Relaxed crystal structures

YGaO3 (R-3), relaxed in r2SCAN:
{"group": "R-3", "cell": {"a": 5.347, "c": 14.443}, "sites": [["Y", "6c", 0, 0, 0.134], ["Ga", "6c", 0, 0, 0.3483], ["O", "18f", -0.0368, 0.278, 0.7441]]}

YInO3 (R-3), relaxed in r2SCAN:
{"group": "R-3", "cell": {"a": 5.646, "c": 14.826}, "sites": [["Y", "6c", 0, 0, 0.1391], ["In", "6c", 0, 0, 0.3544], ["O", "18f", -0.012, 0.2893, 0.7486]]}
